Relaxed structures from a DFT study of a regular O atom near the interface of amorphous HfO2 on amorphous InGa3Zn2O8

They can include metastable forms and reference structures, such as a clean host or a free molecule. Learned potentials proposed many of the starting structures, and made any amorphous part.

A reaction's end (Ga30HHf40In10O160Zn20, charge +1), relaxed in r2SCAN:
261
Lattice="11 0 0 0 11 0 0 0 25.96" pbc="T T T"
O 6.251 8.403 0.013
Ga 0.879 4.852 0.192
O 0.624 1.336 0.384
Ga 1.8 9.378 0.548
O 4.27 0.01 0.665
O 0.558 8.042 0.804
O 4.488 5.795 0.898
O 3.438 8.485 0.945
Zn 4.751 1.895 0.986
O 10.295 5.829 0.951
In 9.742 2.458 1.096
O 7.682 9.975 1.303
Zn 7.273 0.868 1.675
O 1.851 5.493 1.747
O 7.199 5.884 1.664
Zn 5.747 4.542 1.798
Zn 7.086 7.989 1.761
In 9.77 9.841 1.81
O 1.015 10.372 1.936
Ga 1.389 1.288 2.127
O 6.217 2.656 2.127
Ga 4.488 9.803 2.096
O 3.142 2.033 2.188
Ga 0.496 6.779 2.268
O 9.041 7.795 2.319
O 0.556 3.026 2.382
O 9.309 0.88 2.482
Ga 8.877 5.638 2.524
In 3.437 6.841 2.526
O 8.916 3.747 2.597
Zn 2.568 3.817 2.719
O 5.226 8.102 2.902
O 5.756 0.095 2.968
O 1.664 7.887 3.167
O 3.322 10.183 3.478
Zn 7.557 2.852 3.638
O 4.351 4.629 3.607
O 10.558 5.829 3.576
Zn 4.02 1.019 3.726
Ga 1.469 9.691 3.74
Ga 0.053 4.061 3.862
H 5.14 4.158 4.017
O 10.303 9.662 3.976
O 1.155 0.765 4.067
O 8.116 6.088 4.266
Ga 6.751 10.702 4.439
In 10.063 0.803 4.513
O 1.807 4.217 4.547
In 9.113 7.941 4.478
Ga 5.579 7.948 4.723
O 7.178 8.95 4.675
O 3.339 6.768 4.833
O 7.986 1.051 4.931
O 10.171 2.966 5.045
O 6.414 3.647 4.965
O 3.651 1.99 5.285
Ga 3.287 4.979 5.292
Ga 7.172 5.207 5.529
O 1.614 9.317 5.595
O 5.853 6.458 5.707
O 5.853 0.227 5.958
In 1.882 1.214 6.033
Ga 2.734 7.981 6.068
Zn 5.012 2.875 6.25
O 4.551 8.665 6.269
O 9.743 7.879 6.451
O 10.806 0.319 6.553
Zn 0.016 9.301 6.7
Ga 7.439 1.069 6.784
Ga 10.428 3.386 6.814
O 4.029 4.511 6.903
Ga 4.725 10.342 7.087
O 7.92 5.154 7.227
O 1.056 2.66 7.304
O 10.516 5.135 7.3
Zn 5.614 7.197 7.427
O 3.029 10.997 7.392
O 6.318 2.32 7.554
O 9.082 2.295 7.582
Ga 9.101 6.595 7.611
O 2.049 7.394 7.681
O 8.319 10.722 7.762
Ga 9.921 0.611 8.215
O 7.39 7.615 8.211
Zn 0.907 5.877 8.292
O 5.783 10.383 8.57
In 7.687 3.595 8.678
O 0.388 9.808 8.656
Ga 4.172 4.644 8.845
Ga 7.437 9.39 8.845
O 4.539 6.64 8.909
Ga 2.196 10.321 8.901
Zn 1.754 2.638 9.023
O 3.767 2.826 9.149
Zn 5.46 1.5 9.171
O 10.191 6.892 9.203
Ga 2.839 7.376 9.439
O 6.003 4.603 9.593
O 2.361 5.444 9.6
O 3.464 9.159 9.559
O 1.938 0.76 9.967
O 9.905 0.988 10.042
Ga 10.708 8.685 10.017
O 7.168 2.022 10.069
O 8.932 9.321 10.119
In 6.322 6.623 10.204
O 8.853 4.155 10.433
O 6.416 8.819 10.474
O 1.332 7.828 10.589
Ga 9.554 5.863 10.678
Ga 4.851 9.856 10.691
O 4.832 0.675 10.773
O 1.129 3.126 10.761
Ga 8.298 0.912 11.01
Zn 0.487 0.44 11.152
In 3.312 1.978 11.207
O 8.149 6.855 11.184
Ga 1.84 4.784 11.431
Zn 7.205 3.454 11.538
O 3.556 4.02 11.656
O 10.969 5.31 11.688
Ga 7.946 8.796 11.689
O 5.079 6.676 11.878
O 0.079 9.593 11.852
In 10.259 3.133 12.018
O 7.682 10.666 12.21
O 4.5 9.344 12.4
O 8.339 2.093 12.49
Ga 4.729 5.053 12.533
Ga 1.136 8.031 12.492
O 10.971 1.284 12.823
O 2.108 6.317 12.817
O 2.804 0.929 12.926
O 6.238 4.118 12.973
Zn 5.692 8.044 13.205
O 1.299 3.721 13.32
O 10.585 7.399 13.402
O 7.594 8.234 13.385
Zn 10.371 10.397 13.469
Zn 3.45 10.213 13.642
O 9.714 4.181 13.817
Hf 0.246 5.514 13.874
Hf 7.408 0.797 14.086
Hf 1.555 1.938 14.1
O 2.098 8.61 14.064
O 4.296 5.23 14.377
Zn 8.919 7.44 14.54
O 5.721 2.018 14.706
Hf 3.177 6.917 14.712
O 8.921 10.668 14.731
Hf 5.749 4.011 15.041
O 4.917 7.933 14.98
O 0.537 10.801 15.051
O 8.457 2.127 15.335
O 6.122 10.607 15.264
O 1.661 5.659 15.367
O 3.021 2.425 15.499
O 3.299 10.563 15.536
O 7.341 5.054 15.592
O 10.075 5.943 15.618
O 0.381 2.211 15.749
Hf 9.143 4.072 15.816
Hf 9.939 0.846 16.101
Hf 4.601 0.976 16.113
O 7.95 7.861 16.169
Hf 1.56 9.456 16.152
Hf 6.17 8.857 16.423
O 2.694 7.663 16.605
O 10.991 8.104 16.706
O 5.411 3.956 17.029
O 10.963 4.121 17.072
Hf 0.689 6.204 17.081
Hf 1.828 2.989 17.15
O 10.13 10.38 17.495
O 5.958 1.214 17.606
O 5.479 7.193 17.56
O 8.444 4.276 17.732
Hf 9.139 8.49 17.743
Hf 6.856 5.636 17.793
O 9.52 1.835 17.879
O 3.502 1.872 17.89
O 4.942 9.727 17.914
O 7.5 9.701 17.89
O 2.159 10.072 17.901
O 2.19 4.824 18.019
Hf 3.683 8.092 18.43
O 1.05 1.771 18.556
O 8.241 6.848 18.698
Hf 5.284 2.846 18.788
Hf 10.055 3.649 18.907
O 10.758 5.767 18.92
O 1.657 7.516 18.998
Hf 10.073 0.417 19.245
Hf 6.41 10.936 19.201
Hf 2.682 0.491 19.307
O 6.086 4.777 19.422
O 10.136 8.439 19.552
O 3.843 6.464 19.67
O 6.919 2.105 19.798
Hf 1.785 5.621 19.922
O 4.637 0.932 19.993
O 3.268 9.422 20.1
O 8.358 10.81 20.113
O 0.777 10.791 20.181
O 0.741 3.894 20.327
O 8.869 4.531 20.294
O 4.189 3.443 20.42
O 9.866 2.079 20.455
Hf 9.465 6.508 20.453
Hf 0.969 8.775 20.515
O 6.134 9.735 20.906
O 2.377 1.583 21.13
Hf 4.751 5.328 21.147
Hf 7.607 3.262 21.281
O 0.408 6.791 21.287
O 8.055 7.689 21.337
Hf 0.574 2.27 21.511
O 2.67 5.599 21.75
Hf 8.091 9.64 21.797
Hf 4.379 9.042 21.866
O 10.259 9.479 21.931
Hf 4.225 1.99 21.969
O 6.635 4.91 21.995
O 5.285 7.171 22.03
O 2.289 8.443 22.154
O 6.229 2.147 22.518
O 9.128 5.732 22.522
O 4.253 10.957 22.531
O 8.711 2.783 22.924
O 4.232 3.952 22.88
Hf 7.218 6.698 22.949
O 0.512 3.459 23.114
Hf 1.635 6.769 23.071
O 0.433 0.933 23.23
O 7.105 8.751 23.452
O 8.66 10.751 23.496
Hf 10.657 10.158 23.735
Hf 9.708 4.333 23.818
O 3.19 1.725 24.029
O 0.334 8.215 23.963
O 4.25 8.913 24.04
Hf 7.112 2.235 24.407
O 3.088 6.341 24.446
O 0.307 5.79 24.506
O 5.749 5.951 24.525
Hf 3.933 10.866 24.559
O 6.086 0.336 24.722
Hf 1.283 2.163 24.668
Hf 4.125 4.472 24.725
O 8.416 6.777 24.753
O 8.049 3.993 24.999
O 1.926 10.323 24.957
Hf 7.484 9.937 25.122
O 5.436 3.059 25.439
Hf 10.202 7.368 25.388
Hf 4.597 7.464 25.39
O 10.684 3.498 25.518
O 2.333 3.822 25.492
O 9.616 9.442 25.521
Zn 7.271 5.555 25.758
O 8.22 1.356 25.9
